Relaxed structures: Sr2IrInO6

In Sr2IrInO6, every Sr atom was replaced by Ca or Ba. Each began in the structure of Sr2IrInO6, and the atoms and the lattice relaxed within its symmetry.

Sr2IrInO6 (C2/m), spin-polarized, relaxed in PBEsol (VASP):
{"group": "C2/m", "cell": {"a": 9.782, "b": 5.65, "c": 5.78, "beta": 125.09}, "sites": [["In", "2a", 0, 0, 0], ["Ir", "2d", 0, 0.5, 0.5], ["O", "4i", 0.2381, 0.5, 0.8225], ["O", "8j", 0.0477, 0.2574, 0.3105], ["Sr", "4i", 0.2471, 0, 0.7377]]}

Ca2IrInO6 (C2/m), held on the lattice of Sr2IrInO6, spin-polarized, relaxed in PBEsol (VASP):
{"group": "C2/m", "cell": {"a": 9.782, "b": 5.65, "c": 5.78, "beta": 125.09}, "sites": [["Ca", "4i", 0.2471, 0, 0.7207], ["In", "2a", 0, 0, 0], ["Ir", "2d", 0, 0.5, 0.5], ["O", "4i", 0.2332, 0.5, 0.8489], ["O", "8j", 0.0662, 0.2574, 0.3313]]}
